Relaxed crystal structures

Ti3CrGaGe3 (P-31m), relaxed in r2SCAN:
{"group": "P-31m", "cell": {"a": 7.498, "c": 5.081}, "sites": [["Ti", "6k", 0.2409, 0, 0.2484], ["Ga", "2d", "1/3", "2/3", 0.5], ["Cr", "2c", "1/3", "2/3", 0], ["Ge", "6k", 0.6058, 0, 0.2328]]}

Ti2NiRh5 (Pbam), relaxed in r2SCAN:
{"group": "Pbam", "cell": {"a": 5.335, "b": 10.645, "c": 3.818}, "sites": [["Ti", "4g", 0.2383, 0.3738, 0], ["Ni", "2b", 0, 0, 0.5], ["Rh", "2d", 0, 0.5, 0.5], ["Rh", "4g", 0.2313, 0.1204, 0], ["Rh", "4h", 0.0177, 0.752, 0.5]]}

Ti3FeAs2 (P21/m), relaxed in r2SCAN:
{"group": "P2_1/m", "cell": {"a": 6.486, "b": 3.533, "c": 7.883, "beta": 90.35}, "sites": [["Ti", "2e", 0.049, 0.25, 0.6706], ["Ti", "2e", 0.5482, 0.25, 0.8364], ["Ti", "2e", 0.6391, 0.25, 0.4372], ["Fe", "2e", 0.1262, 0.25, 0.0551], ["As", "2e", 0.7487, 0.25, 0.1305], ["As", "2e", 0.2465, 0.25, 0.3527]]}
